Relaxed surfaces of Hf3Al3N (Fd-3m)

Miller indices refer to the conventional cell with roughly a = 12.2 Å. A slab's termination, or an adsorbate's site, needn't be the most stable one. Unless it was free, the lattice is the bulk crystal's, which may come from another functional.

A (211) slab (60 Al, 60 Hf and 20 N atoms), relaxed in r2SCAN with the first 52 atoms held:
140
Lattice="8.57 0 0 0 20.9922 0 0 0 27.3698" pbc="T T F"
Hf 0.562 3.083 11.536
Hf 3.723 3.083 11.536
Hf 0.562 8.331 11.536
Hf 3.723 8.331 11.536
Al 0.677 15.468 11.602
Al 3.608 15.468 11.602
Al 6.428 1.473 11.666
Hf 6.428 10.081 11.798
Hf 6.428 15.329 11.798
Al 2.143 0.92 12.448
N 2.143 6.997 12.448
Al 6.428 6.997 12.448
Al 2.143 13.075 12.448
Al 2.143 17.494 12.448
N 6.428 17.494 12.448
Hf 6.428 3.914 13.097
Hf 6.428 19.658 13.097
Al 6.428 12.522 13.23
Al 0.677 19.519 13.294
Al 3.608 19.519 13.294
Hf 0.562 5.664 13.36
Hf 3.723 5.664 13.36
Hf 0.562 10.912 13.36
Hf 3.723 10.912 13.36
N 0 3.499 13.685
N 4.285 3.499 13.685
Al 0 13.995 13.685
Al 4.285 13.995 13.685
Hf 4.847 1.334 14.01
Hf 8.008 1.334 14.01
Hf 4.847 17.078 14.01
Hf 8.008 17.078 14.01
Al 4.962 8.47 14.076
Al 7.893 8.47 14.076
Al 2.143 15.468 14.14
Hf 2.143 3.083 14.272
Hf 2.143 8.331 14.272
Al 2.143 0 14.922
N 6.428 0 14.922
Al 6.428 6.077 14.922
N 2.143 10.496 14.922
Al 6.428 10.496 14.922
Al 6.428 14.915 14.922
Hf 2.143 12.661 15.571
Hf 2.143 17.909 15.571
Al 2.143 5.524 15.704
Hf 4.847 3.914 15.834
Hf 8.008 3.914 15.834
Al 4.962 12.522 15.768
Al 7.893 12.522 15.768
Hf 4.847 19.658 15.834
Hf 8.008 19.658 15.834
Al 6.428 20.463 7.387
Al 2.143 6.105 7.511
N 2.143 20.644 7.921
Al 0.717 12.573 8.245
Al 3.568 12.573 8.245
Hf 6.428 12.65 8.255
Hf 6.428 17.799 8.312
Al 6.428 5.555 8.361
Hf 0.496 19.618 8.494
Hf 3.789 19.618 8.494
Hf 0.541 4.026 8.555
Hf 3.744 4.026 8.555
N 0.028 17.414 8.695
N 4.257 17.414 8.695
Al 0.106 7.019 8.81
Al 4.179 7.019 8.81
Al 5.029 1.36 8.857
Al 7.826 1.36 8.857
Al 2.143 8.624 8.999
Hf 4.87 10.124 9.106
Hf 7.985 10.124 9.106
Hf 4.849 15.328 9.094
Hf 8.006 15.328 9.094
Hf 2.143 1.278 9.209
Hf 2.143 17.086 9.417
Al 2.143 14.075 9.835
N 2.143 3.489 9.949
Al 6.428 7.898 9.931
Al 6.428 3.439 10.003
N 6.428 13.99 9.961
Al 6.428 20.042 9.979
Hf 2.143 10.939 10.591
Hf 2.143 5.664 10.658
Al 4.972 5.519 10.817
Al 7.883 5.519 10.817
Al 2.143 19.482 10.799
Hf 4.84 12.69 10.924
Hf 8.015 12.69 10.924
Hf 4.822 17.892 10.951
Hf 8.033 17.892 10.951
Al 4.288 0.034 11.168
Al 8.567 0.034 11.168
N 4.293 10.499 11.178
N 8.562 10.499 11.178
Al 0.036 7.004 16.198
Al 4.249 7.004 16.198
N 4.292 17.511 16.216
N 8.564 17.511 16.216
Hf 0.559 10.05 16.436
Hf 3.726 10.05 16.436
Al 0.692 1.491 16.547
Al 3.594 1.491 16.547
Hf 0.555 15.324 16.487
Hf 3.73 15.324 16.487
Al 6.428 8.471 16.603
Hf 6.428 1.348 16.732
Hf 6.428 17.062 16.708
Al 2.143 3.571 17.373
N 2.143 13.985 17.439
Al 2.143 20.116 17.397
N 6.428 3.531 17.48
Al 6.428 13.906 17.501
Al 2.143 7.907 17.662
Hf 6.428 5.777 17.9
Hf 6.428 10.929 17.941
Hf 0.546 12.677 18.274
Hf 3.739 12.677 18.274
Al 6.428 19.486 18.315
Hf 0.552 17.87 18.37
Hf 3.733 17.87 18.37
Al 0.685 5.647 18.45
Al 3.6 5.647 18.45
Al 4.377 0.034 18.585
Al 8.478 0.034 18.585
N 4.327 10.582 18.679
N 8.528 10.582 18.679
Hf 4.782 2.98 18.805
Hf 8.074 2.98 18.805
Hf 4.826 8.459 18.819
Hf 8.029 8.459 18.819
Al 2.143 1.449 18.984
Hf 2.143 10.308 19.016
Al 4.998 15.306 19.144
Al 7.857 15.306 19.144
Hf 2.143 15.343 19.165
N 2.143 17.331 19.518
Al 6.428 17.362 19.717
Al 6.428 0.996 19.892

A (111) slab (24 Al, 24 Hf and 8 N atoms), relaxed in r2SCAN with the first 21 atoms held:
56
Lattice="8.57 0 0 -4.285 7.4219 0 0 0 27.3845" pbc="T T F"
Hf 4.847 0.325 12.056
Hf 8.008 0.325 12.056
Hf 6.428 3.062 12.056
N 0 2.474 12.472
N 4.285 2.474 12.472
Al -2.143 6.185 12.472
N 2.143 6.185 12.472
Hf 2.143 1.886 12.887
Hf 0.562 4.623 12.887
Hf 3.723 4.623 12.887
Al -2.143 4.493 14.497
Al -3.608 7.031 14.497
Al -0.677 7.031 14.497
Hf -0.562 2.149 14.636
Hf 4.847 2.149 14.636
Hf 2.143 6.834 14.636
Al 2.143 3.711 15.05
Al 2.143 1.237 15.97
N 6.428 1.237 15.97
Al 0 4.948 15.97
Al 4.285 4.948 15.97
Al -0.752 2.04 7.35
Al 5.037 2.04 7.35
Al 2.143 7.053 7.35
Hf 2.143 1.819 7.778
Hf 0.504 4.657 7.778
Hf 3.781 4.657 7.778
Al -2.143 6.185 8.105
N 2.143 3.711 8.869
Al 4.324 0.023 9.005
Al 8.531 0.023 9.005
Al 6.428 3.666 9.005
Al 6.428 1.237 9.915
Hf 0.548 2.791 10.269
Hf 3.737 2.791 10.269
Hf 2.143 5.552 10.269
Al 2.143 0.448 10.422
Al -0.683 5.343 10.422
Al 4.968 5.343 10.422
Al -2.143 6.185 16.921
Hf 4.837 0.318 17.279
Hf 8.018 0.318 17.279
Hf 6.428 3.074 17.279
Al 0.716 2.887 17.528
Al 3.569 2.887 17.528
Al 2.143 5.358 17.528
Hf 2.143 0.581 19.016
Hf -0.568 5.276 19.016
Hf 4.853 5.276 19.016
N 0 0 19.539
N 4.285 0 19.539
N -2.143 3.711 19.539
Hf -0.621 2.116 19.814
Hf 4.906 2.116 19.814
Al 2.143 3.711 19.832
Hf 2.143 6.902 19.814

A (110) slab (36 Al, 36 Hf and 12 N atoms), relaxed in r2SCAN with the first 28 atoms held:
84
Lattice="8.57 0 0 0 12.1199 0 0 0 26.3896" pbc="T T F"
Al 2.143 5.581 11.785
Al 6.428 6.539 11.785
Hf 4.847 1.515 11.9
Hf 8.008 1.515 11.9
Hf 0.562 10.605 11.9
Hf 3.723 10.605 11.9
Al 2.143 3.03 12.462
N 6.428 3.03 12.462
N 2.143 9.09 12.462
Al 6.428 9.09 12.462
Hf 4.847 4.545 13.025
Hf 8.008 4.545 13.025
Hf 0.562 7.575 13.025
Hf 3.723 7.575 13.025
Al 2.143 0.479 13.139
Al 6.428 11.641 13.139
Al 0 0 14.605
Al 4.285 0 14.605
Hf 6.428 2.31 14.605
Al 0.677 2.551 14.605
Al 3.608 2.551 14.605
Hf 2.143 5.34 14.605
N 0 6.06 14.605
N 4.285 6.06 14.605
Hf 6.428 6.78 14.605
Al 4.962 9.569 14.605
Al 7.893 9.569 14.605
Hf 2.143 9.809 14.605
Al 2.143 0.485 7.473
Al 6.428 11.635 7.473
Hf 4.779 4.452 7.82
Hf 8.076 4.452 7.82
Hf 0.494 7.668 7.82
Hf 3.791 7.668 7.82
Al 2.143 2.916 8.084
N 6.428 3.05 8.075
N 2.143 9.07 8.075
Al 6.428 9.204 8.084
Al 2.143 5.561 8.547
Al 6.428 6.559 8.547
Hf 4.868 1.534 8.724
Hf 7.987 1.534 8.724
Hf 0.583 10.586 8.724
Hf 3.702 10.586 8.724
N 0 0 10.294
N 4.285 0 10.294
Hf 2.143 0.702 10.316
Al 0.695 3.517 10.293
Al 3.59 3.517 10.293
Hf 6.428 3.787 10.334
Al 0 6.06 10.258
Al 4.285 6.06 10.258
Hf 2.143 8.333 10.334
Al 4.98 8.603 10.293
Al 7.875 8.603 10.293
Hf 6.428 11.418 10.316
Al 2.143 0.464 16.053
Al 6.428 11.656 16.053
Hf 4.829 4.57 16.157
Hf 8.027 4.57 16.157
Hf 0.543 7.55 16.157
Hf 3.742 7.55 16.157
Al 2.143 3.023 16.787
N 6.428 3.108 16.776
N 2.143 9.012 16.776
Al 6.428 9.097 16.787
Hf 4.825 1.535 17.345
Hf 8.03 1.535 17.345
Hf 0.54 10.585 17.345
Hf 3.745 10.585 17.345
Al 2.143 5.564 17.469
Al 6.428 6.556 17.469
N 0 0 18.684
N 4.285 0 18.684
Hf 6.428 3.835 18.723
Hf 2.143 8.285 18.723
Hf 2.143 0.671 18.824
Al 0 6.06 18.849
Al 4.285 6.06 18.849
Hf 6.428 11.449 18.824
Al 0.757 3.498 19.029
Al 3.528 3.498 19.029
Al 5.042 8.622 19.029
Al 7.813 8.622 19.029

A (511) slab (60 Al, 60 Hf and 20 N atoms), relaxed in r2SCAN with the first 56 atoms held:
140
Lattice="8.57 0 0 -4.285 22.2656 0 0 0 27.3548" pbc="T T F"
Hf 6.428 4.319 11.473
Hf 0.562 19.25 11.72
Hf 3.723 19.25 11.72
Al 2.143 1.28 11.858
N 0 4.123 12.165
N 4.285 4.123 12.165
Al -2.143 15.256 12.165
N 2.143 15.256 12.165
Al 6.428 6.967 12.472
Hf 0.562 11.262 12.61
Hf 3.723 11.262 12.61
Hf 2.143 3.927 12.857
Hf 4.847 2.19 13.193
Hf 8.008 2.19 13.193
Al -0.677 17.187 13.209
Al 4.962 17.187 13.209
Hf 2.143 21.637 13.222
Al 0 8.247 13.331
Al 4.285 8.247 13.331
Al 6.428 9.787 13.269
Al -2.143 19.379 13.331
N 2.143 19.379 13.331
Al 2.143 6.706 13.393
Hf 2.143 17.122 13.44
Hf 0.562 14.303 13.47
Hf 3.723 14.303 13.47
Al -3.608 21.571 13.454
Al -0.677 21.571 13.454
Hf -2.143 12.566 13.805
Hf -0.562 5.231 14.053
Hf 4.847 5.231 14.053
Al 2.143 9.526 14.191
Al 2.143 1.237 14.497
N 6.428 1.237 14.497
N 0 12.37 14.497
N 4.285 12.37 14.497
Al -2.143 15.213 14.804
Hf 0.562 19.508 14.942
Hf 3.723 19.508 14.942
Hf 2.143 12.174 15.19
Al 0.677 3.168 15.541
Al 3.608 3.168 15.541
Hf -0.562 10.437 15.525
Hf 4.847 10.437 15.525
Hf 6.428 7.618 15.554
Al -2.143 18.033 15.602
Al 2.143 5.36 15.664
N 6.428 5.36 15.664
Al 2.143 14.953 15.726
Al 0 16.493 15.664
Al 4.285 16.493 15.664
Hf 4.847 0.283 15.802
Hf 8.008 0.283 15.802
Hf 6.428 3.103 15.773
Al 0.677 7.552 15.786
Al 3.608 7.552 15.786
Al 2.143 20.63 7.537
Al 2.143 12.827 7.799
Hf -0.559 17.173 8.083
Hf 4.844 17.173 8.083
Al 2.143 15.701 8.334
Al 5.027 0.57 8.435
Al 7.828 0.57 8.435
Al -0.699 5.156 8.616
Al 4.984 5.156 8.616
Hf 0.638 7.787 8.614
Hf 3.647 7.787 8.614
Al 6.428 2.928 8.74
Hf 2.143 4.97 8.691
Al 0.1 14.105 8.715
Al 4.185 14.105 8.715
Al -2.143 12.523 8.783
Hf -3.751 20.145 8.835
Hf -0.534 20.145 8.835
N 2.143 2.846 8.875
Hf 2.143 0.734 8.966
Hf 2.143 18.351 9.201
Hf 0.515 11.147 9.431
Hf 3.77 11.147 9.431
Al -2.143 15.322 9.454
Al 6.428 6.929 9.803
N -0.01 18.152 9.842
N 4.295 18.152 9.842
N 2.143 6.939 9.86
Al 2.143 21.009 10.124
Hf 0.485 2.977 10.272
Hf 3.8 2.977 10.272
Hf -2.143 17.966 10.612
Al -0.698 8.92 10.814
Al 4.983 8.92 10.814
Al 6.428 1.525 10.937
Hf 2.143 13.384 10.91
Hf 0.567 16.203 10.877
Hf 3.718 16.203 10.877
Al 4.298 0.023 10.987
Al 8.557 0.023 10.987
N 2.143 11.109 10.954
Al -2.143 20.745 11.031
Hf 0.552 6.054 11.144
Hf 3.733 6.054 11.144
Hf 2.143 8.893 11.133
Al -2.143 11.183 11.087
Al -0.673 13.347 11.112
Al 4.958 13.347 11.112
Hf -2.143 20.759 16.099
Hf -0.494 13.509 16.4
Hf 4.779 13.509 16.4
Al 2.143 17.743 16.734
N -0.008 20.62 16.821
N 4.293 20.62 16.821
N 6.428 9.579 16.868
Al 2.143 9.44 16.984
Al 2.143 1.193 17.216
Hf -0.512 5.438 17.281
Hf 4.797 5.438 17.281
Hf 2.143 20.482 17.43
N -2.143 13.62 17.796
Hf -2.143 15.824 17.773
Al -0.126 2.396 17.919
Al 4.411 2.396 17.919
Al 2.143 3.941 17.892
Al 2.143 13.484 17.889
Hf -0.578 18.623 17.904
Hf 4.863 18.623 17.904
Hf -2.143 11.531 17.989
Hf -0.582 8.6 18.086
Hf 4.867 8.6 18.086
Al 0.702 11.322 18.053
Al 3.583 11.322 18.053
Al 0.785 15.805 18.118
Al 3.5 15.805 18.118
Al 6.428 0.81 18.341
Hf 2.143 6.76 18.355
Hf -3.776 21.654 18.581
Hf -0.509 21.654 18.581
N -2.143 17.671 18.718
Al 6.428 3.666 18.942
N -0.053 6.77 18.986
N 4.338 6.77 18.986
Hf 6.428 6.489 19.546

A (211) slab (60 Al, 60 Hf and 20 N atoms), relaxed in r2SCAN with the first 47 atoms held:
140
Lattice="8.57 0 0 0 20.9922 0 0 0 26.7204" pbc="T T F"
Al 0 0 11.211
Al 4.285 0 11.211
N 0 10.496 11.211
N 4.285 10.496 11.211
Hf 0.562 3.083 11.536
Hf 3.723 3.083 11.536
Hf 0.562 8.331 11.536
Hf 3.723 8.331 11.536
Al 0.677 15.468 11.602
Al 3.608 15.468 11.602
Al 6.428 1.473 11.666
Hf 6.428 10.081 11.798
Hf 6.428 15.329 11.798
Al 2.143 0.92 12.448
N 2.143 6.997 12.448
Al 6.428 6.997 12.448
Al 2.143 13.075 12.448
Al 2.143 17.494 12.448
N 6.428 17.494 12.448
Hf 6.428 3.914 13.097
Hf 6.428 19.658 13.097
Al 6.428 12.522 13.23
Al 0.677 19.519 13.294
Al 3.608 19.519 13.294
Hf 0.562 5.664 13.36
Hf 3.723 5.664 13.36
Hf 0.562 10.912 13.36
Hf 3.723 10.912 13.36
N 0 3.499 13.685
N 4.285 3.499 13.685
Al 0 13.995 13.685
Al 4.285 13.995 13.685
Hf 4.847 1.334 14.01
Hf 8.008 1.334 14.01
Hf 4.847 17.078 14.01
Hf 8.008 17.078 14.01
Al 4.962 8.47 14.076
Al 7.893 8.47 14.076
Al 2.143 15.468 14.14
Hf 2.143 3.083 14.272
Hf 2.143 8.331 14.272
Al 2.143 0 14.922
N 6.428 0 14.922
Al 6.428 6.077 14.922
N 2.143 10.496 14.922
Al 6.428 10.496 14.922
Al 6.428 14.915 14.922
Al 6.428 20.491 7.402
Al 2.143 6.026 7.494
Al 2.143 14.834 7.546
Al 2.143 10.569 7.65
N 6.428 10.642 7.871
N 2.143 20.667 7.913
Al 0.74 12.664 8.213
Al 3.545 12.664 8.213
Hf 6.428 12.619 8.252
Hf 6.428 17.823 8.316
Al 6.428 5.539 8.372
Hf 0.5 19.646 8.501
Hf 3.785 19.646 8.501
Hf 0.526 4.006 8.564
Hf 3.759 4.006 8.564
N 4.304 17.484 8.747
N 8.551 17.484 8.747
Al 0.085 6.968 8.785
Al 4.2 6.968 8.785
Al 5.028 1.358 8.908
Al 7.827 1.358 8.908
Hf 4.822 10.134 9.018
Hf 8.033 10.134 9.018
Al 2.143 8.495 9.09
Hf 4.806 15.362 9.054
Hf 8.049 15.362 9.054
Hf 2.143 1.286 9.204
Hf 2.143 17.052 9.336
N 6.428 14.025 9.919
Al 6.428 3.444 10.02
N 2.143 3.479 9.952
Al 6.428 7.881 9.971
Al 2.143 13.98 9.998
Al 6.428 20.072 9.998
Hf 2.143 5.66 10.643
Hf 2.143 10.902 10.692
Al 4.968 5.513 10.823
Al 7.887 5.513 10.823
Al 2.143 19.471 10.797
Hf 4.838 12.672 10.889
Hf 8.017 12.672 10.889
Hf 4.83 17.901 10.953
Hf 8.025 17.901 10.953
Hf 2.143 12.662 15.57
Hf 2.143 17.919 15.552
Al 2.143 5.539 15.705
Al 4.973 12.532 15.781
Al 7.882 12.532 15.781
Hf 4.865 19.653 15.842
Hf 7.99 19.653 15.842
Hf 4.846 3.932 15.862
Hf 8.009 3.932 15.862
Al 0.034 7.022 16.193
Al 4.251 7.022 16.193
N 0.01 17.5 16.192
N 4.275 17.5 16.192
Hf 0.552 10.065 16.437
Hf 3.733 10.065 16.437
Hf 0.557 15.315 16.445
Hf 3.728 15.315 16.445
Al 0.683 1.479 16.564
Al 3.602 1.479 16.564
Al 6.428 8.485 16.615
Hf 6.428 1.342 16.726
Hf 6.428 17.026 16.785
Al 2.143 3.556 17.385
N 2.143 14.018 17.42
Al 2.143 20.144 17.44
N 6.428 3.489 17.47
Al 6.428 13.953 17.531
Al 2.143 7.927 17.658
Hf 6.428 5.772 17.957
Hf 6.428 10.953 17.952
Hf 0.55 12.723 18.281
Hf 3.735 12.723 18.281
Hf 0.566 17.932 18.26
Hf 3.719 17.932 18.26
Al 0.699 5.66 18.423
Al 3.586 5.66 18.423
Al 6.428 19.326 18.364
Al 4.498 0.051 18.597
Al 8.357 0.051 18.597
N 4.324 10.612 18.687
N 8.531 10.612 18.687
Hf 4.809 3.031 18.803
Hf 8.046 3.031 18.803
Hf 4.825 8.477 18.822
Hf 8.03 8.477 18.822
Hf 2.143 10.333 19.002
Al 2.143 1.389 19.052
Hf 2.143 15.403 19.101
Al 4.991 15.446 19.116
Al 7.864 15.446 19.116

A (311) slab (36 Al, 36 Hf and 12 N atoms), relaxed in r2SCAN with the first 31 atoms held:
84
Lattice="8.57 0 0 -4.285 14.2118 0 0 0 27.0208" pbc="T T F"
Al 6.428 1.53 11.346
Hf 0.562 11.119 11.371
Hf 3.723 11.119 11.371
Al 2.143 1.121 12.212
Hf 6.428 4.183 12.331
Hf 0.562 5.951 12.285
Hf 3.723 5.951 12.285
Al -0.677 8.84 12.501
Al 4.962 8.84 12.501
Hf 2.143 8.737 12.719
N 0 3.876 12.981
N 4.285 3.876 12.981
Al -2.143 10.982 12.981
N 2.143 10.982 12.981
Hf 2.143 13.227 13.244
Al -3.608 13.124 13.462
Al -0.677 13.124 13.462
Hf 2.143 3.569 13.632
Hf 4.847 1.801 13.678
Hf 8.008 1.801 13.678
Al 6.428 6.631 13.751
Al 2.143 6.222 14.617
Hf 0.562 10.845 14.592
Hf 3.723 10.845 14.592
Al 2.143 0.646 14.809
N 6.428 0.646 14.809
Al 0 7.752 14.809
Al 4.285 7.752 14.809
Hf -0.562 4.659 15.026
Hf 4.847 4.659 15.026
Al -2.143 9.282 15
Al 2.143 13.093 7.475
Al 5.024 0.938 8.697
Al 7.831 0.938 8.697
Hf 2.143 10.556 8.812
Hf -0.466 12.354 8.757
Hf 4.751 12.354 8.757
Hf 2.143 1.046 9.255
N -0.027 10.265 9.268
N 4.312 10.265 9.268
Al 6.428 3.249 9.392
N 2.143 3.142 9.533
Hf 2.143 5.286 9.686
Al -0.703 5.465 9.665
Al 4.988 5.465 9.665
Hf 0.568 8.253 10.03
Hf 3.717 8.253 10.03
Hf -2.143 10.049 10.045
Al 2.143 13.068 10.075
Hf 0.487 3.049 10.92
Hf 3.798 3.049 10.92
Al -2.143 12.69 10.927
Al -2.143 7.17 10.998
Al 4.301 0.017 11.144
Al 8.554 0.017 11.144
N 2.143 7.058 11.07
Hf -2.143 11.93 15.923
Hf 0.571 13.743 15.925
Hf 3.714 13.743 15.925
Al 0.683 2.379 16.146
Al 3.602 2.379 16.146
Al 2.143 8.835 16.077
Hf 6.428 2.268 16.338
Al 2.143 4.523 16.551
N -0.009 11.67 16.611
N 4.294 11.67 16.611
N 6.428 4.511 16.686
Hf 6.428 6.795 16.972
Al 0.744 6.731 17.219
Al 3.541 6.731 17.219
Hf 2.143 11.438 17.208
Hf -0.571 9.556 17.36
Hf 4.856 9.556 17.36
Al 2.143 0.179 17.469
N -2.143 8.526 18.038
Hf -0.508 4.243 18.111
Hf 4.793 4.243 18.111
Al -0.11 1.265 18.382
Al 4.395 1.265 18.382
Hf -0.504 12.402 18.519
Hf 4.789 12.402 18.519
Al 2.143 13.851 18.514
Al 2.143 2.761 18.564
Al 6.428 2.402 19.519

A (531) slab (60 Al, 60 Hf and 20 N atoms), relaxed in r2SCAN with the first 56 atoms held:
140
Lattice="14.8437 0 0 -2.474 14.6361 0 0 0 25.19" pbc="T T F"
Hf 10.808 0.902 10.693
Al 5.794 4.346 10.735
Hf 0.912 4.514 10.667
N 1.237 0.209 10.789
N 8.659 0.209 10.789
Al 0 7.527 10.789
N 7.422 7.527 10.789
Al 9.05 10.708 10.843
Hf -0.912 10.541 10.911
Hf 4.036 14.153 10.885
Hf 8.334 5.502 11.205
Hf 13.931 0.504 11.423
Hf 8.071 2.29 11.449
Al 13.216 5.536 11.382
Al 11.588 11.995 11.544
Al 2.474 7.087 11.597
Hf 1.825 11.928 11.666
Al 4.948 2.091 11.813
N 12.37 2.091 11.813
Al 3.711 9.409 11.813
Al 11.133 9.409 11.813
Hf 5.597 6.889 11.961
Al 4.948 11.731 12.03
Al 10.678 6.823 12.083
Hf 1.825 1.892 12.178
Hf 10.808 3.677 12.204
Al 9.05 13.282 12.245
Hf -0.912 13.316 12.422
Hf 3.386 4.665 12.742
Hf 8.334 8.277 12.716
N 1.237 3.973 12.838
N 8.659 3.973 12.838
Al 13.216 8.11 12.783
N 0 11.291 12.838
Al 7.422 11.291 12.838
Hf 13.931 3.28 12.934
Al 1.628 14.471 12.892
Hf 6.51 14.304 12.959
Hf 0.912 9.265 13.254
Al 5.794 9.299 13.431
Hf 6.51 4.268 13.472
Hf 0.649 6.053 13.497
Al 6.64 1.122 13.593
Al 9.896 10.851 13.646
Hf 11.72 1.056 13.715
N 4.948 5.854 13.862
Al 12.37 5.854 13.862
Al 3.711 13.173 13.862
Al 11.133 13.173 13.862
Hf 13.019 10.653 14.009
Al 0 0.858 14.078
Al 3.256 10.587 14.131
Hf 9.246 5.656 14.227
Al 4.102 2.409 14.293
Hf 3.386 7.441 14.253
Hf 8.984 2.444 14.47
Al 0.046 14.212 7.436
Al 2.303 9.649 7.629
Al 3.485 1.887 7.674
Al 11.118 1.772 7.801
Hf 1.914 4.352 7.83
Al 8.249 13.883 7.891
Al 4.93 4.136 7.993
Hf 2.926 13.93 7.985
N 9.77 9.639 8.085
Al 9.027 5.681 8.166
Hf 8.145 10.845 8.173
Hf -0.496 9.098 8.27
Al 1.596 7.122 8.538
Al 13.234 0.514 8.568
N 0.074 3.802 8.63
Hf -0.912 5.801 8.573
Hf 8.409 0.771 8.706
N -1.291 11.092 8.668
Hf 0.829 11.817 8.713
Al 7.466 3.757 8.834
Hf 6.532 6.636 8.998
Hf 11.439 10.407 8.995
N 6.193 11.079 8.957
Hf 0.921 1.747 9.158
Al 5.759 1.761 9.228
Al 4.095 8.328 9.288
Hf 4.128 11.347 9.303
Hf -1.846 13.142 9.383
Al 9.907 3.274 9.471
Hf 9.274 8.207 9.504
Al 9.954 12.951 9.646
Al 11.16 5.515 9.701
Al 3.677 5.683 9.809
Al 12.364 7.913 9.838
N 2.475 12.951 9.773
Hf 13.072 3.121 9.85
Al 3.264 3.061 10.038
Hf 6.792 12.784 10.114
Al 1.63 9.52 10.181
Hf 0.867 14.572 10.185
Hf 6.474 9.528 10.393
Hf 0.93 12.074 14.731
Al 2.481 0.376 14.894
N 9.906 0.421 14.889
N 8.667 7.709 14.874
Hf 10.886 8.447 14.862
Al 5.799 11.883 14.862
Hf 1.525 3.342 15.017
Al 11.532 3.616 14.983
Hf 6.476 7.07 15.027
N 1.246 7.675 14.98
Hf 8.411 13.035 15.259
Hf -0.897 7.962 15.522
Hf 8.072 9.783 15.538
Hf 4.337 4.813 15.685
Al -1.69 13.025 15.668
Al 13.983 4.946 15.767
Al 5 0.007 15.917
Al 13.594 2.302 15.86
N 12.415 9.622 15.929
Al 6.192 2.443 15.961
Al 4.903 9.643 15.996
Hf 5.584 14.41 16.077
Hf 10.754 11.201 16.244
Al 7.374 4.747 16.282
Hf 1.869 9.382 16.258
Al 10.754 14.305 16.302
Hf 1.731 6.045 16.446
Al 11.612 6.148 16.44
Hf 3.397 12.094 16.613
Hf 10.759 1.188 16.659
N 2.629 4.105 16.794
Hf -0.772 10.638 16.828
N 8.664 11.482 16.758
Al 0.847 0.864 16.927
Al 9.861 4.25 16.88
Hf 8.982 7.168 16.864
N 1.311 11.423 17.021
Hf 3.336 2.187 17.112
Al 4.147 7.439 17.111
Hf 0.526 13.413 17.371
Al 8.317 2.289 17.526
Hf 6.779 11.719 17.459
Al 6.54 8.617 17.689

A (531) slab (60 Al, 60 Hf and 20 N atoms), relaxed in r2SCAN with the first 56 atoms held:
140
Lattice="14.8437 0 0 -2.474 14.6361 0 0 0 25.1476" pbc="T T F"
Hf 8.334 0.75 10.721
Hf 0.912 11.774 10.746
Al 13.216 0.583 10.788
N 0 3.764 10.842
Al 7.422 3.764 10.842
N -1.237 11.082 10.842
N 6.185 11.082 10.842
Al 1.628 6.944 10.897
Hf 11.458 10.389 10.938
Hf 6.51 6.777 10.964
Hf 0.912 1.738 11.258
Al 5.794 1.772 11.435
Hf 4.036 11.377 11.476
Hf -1.825 13.162 11.502
Al 4.166 8.231 11.597
Al 9.896 3.324 11.65
Hf 9.246 8.165 11.719
Al 3.711 5.645 11.867
Al 11.133 5.645 11.867
N 2.474 12.963 11.867
Al 9.896 12.963 11.867
Hf 13.019 3.126 12.014
Al 3.256 3.059 12.136
Al 12.37 7.967 12.083
Hf 6.772 12.765 12.232
Al 1.628 9.518 12.298
Hf 0.912 14.55 12.257
Hf 6.51 9.553 12.475
Hf 10.808 0.902 12.795
Al 5.794 4.346 12.837
Hf 0.912 4.514 12.769
N 1.237 0.209 12.891
N 8.659 0.209 12.891
Al 0 7.527 12.891
N 7.422 7.527 12.891
Al 9.05 10.708 12.945
Hf -0.912 10.541 13.013
Hf 4.036 14.153 12.987
Hf 8.334 5.502 13.307
Hf 13.931 0.504 13.525
Al 13.216 5.536 13.484
Hf 8.071 2.29 13.55
Al 11.588 11.995 13.646
Al 2.474 7.087 13.699
Hf 1.825 11.928 13.768
Al 4.948 2.091 13.915
N 12.37 2.091 13.915
Al 3.711 9.409 13.915
Al 11.133 9.409 13.915
Hf 5.597 6.889 14.063
Al 4.948 11.731 14.131
Al 10.678 6.823 14.185
Hf 1.825 1.892 14.28
Hf 10.808 3.677 14.306
Al 9.05 13.282 14.346
Hf -0.912 13.316 14.523
Al 4.017 0.697 7.469
Al 7.464 10.45 7.489
Al 9.721 5.891 7.685
Al 8.433 12.757 7.731
Al 1.221 12.669 7.828
Hf 9.35 0.59 7.89
Al 0.822 10.125 7.93
Al 12.353 0.371 8.046
Hf 10.343 10.171 8.039
Al 1.68 1.906 8.056
N 2.346 5.871 8.139
Hf 0.72 7.079 8.22
Hf 6.916 5.339 8.319
Hf 6.469 1.977 8.569
Al 9.009 3.362 8.579
Al 3.347 11.377 8.641
N 7.505 0.037 8.691
N 6.129 7.328 8.723
Hf 8.248 8.057 8.772
Hf -1.506 11.637 8.762
Al 0.044 0.02 8.891
Hf 4.016 6.645 9.048
N -1.233 7.315 9.005
Hf 13.97 2.858 9.06
Hf 5.865 12.627 9.215
Al 11.524 4.562 9.326
Al 10.707 12.639 9.283
Hf 11.547 7.586 9.364
Hf 5.574 9.379 9.438
Hf 1.852 4.448 9.559
Al 0.003 14.15 9.551
Al 2.531 9.183 9.699
N 9.896 9.191 9.827
Al 3.671 1.787 9.868
Al 11.098 1.923 9.862
Al 4.939 4.154 9.893
Hf 3.133 14.01 9.871
Al 8.214 13.937 10.094
Al 9.05 5.753 10.231
Hf -0.628 9.022 10.156
Hf 8.288 10.809 10.236
Hf -0.942 5.764 10.442
Hf 8.355 8.31 14.781
N 1.226 3.965 14.931
Hf 3.464 4.692 14.904
Al 13.216 8.111 14.898
N 0.01 11.287 14.934
N 8.644 3.907 15.016
Al 7.432 11.245 14.951
Al 1.63 14.488 15.038
Hf 13.892 3.31 15.053
Hf 6.472 14.215 15.064
Hf 1 9.27 15.281
Hf 0.635 6.065 15.536
Hf 6.513 4.195 15.577
Al 5.731 9.254 15.727
Hf 11.77 1.067 15.767
Al 6.547 1.169 15.811
Al 3.692 13.167 15.918
N 4.997 5.861 15.984
Al 9.953 10.875 15.983
Al 11.138 13.321 16.013
Hf 12.983 10.666 16.099
Al 12.487 5.866 16.193
Al -0.043 0.988 16.333
Hf 9.309 5.582 16.309
Hf 3.321 7.421 16.303
Al 3.328 10.528 16.357
Hf 9.12 2.27 16.505
Al 4.171 2.385 16.493
Hf 10.83 8.306 16.662
Hf 0.85 12.033 16.717
N 10.044 0.332 16.842
N 1.209 7.672 16.843
Al 2.445 0.481 16.948
Hf 1.567 3.422 16.866
Hf 6.675 6.864 16.879
Al 5.79 11.729 16.981
Al 11.482 3.638 17.056
N 8.751 7.653 17.07
Hf 8.281 13.058 17.163
Hf 7.95 9.642 17.423
Hf -0.645 8.161 17.464
Al -1.579 13.163 17.578
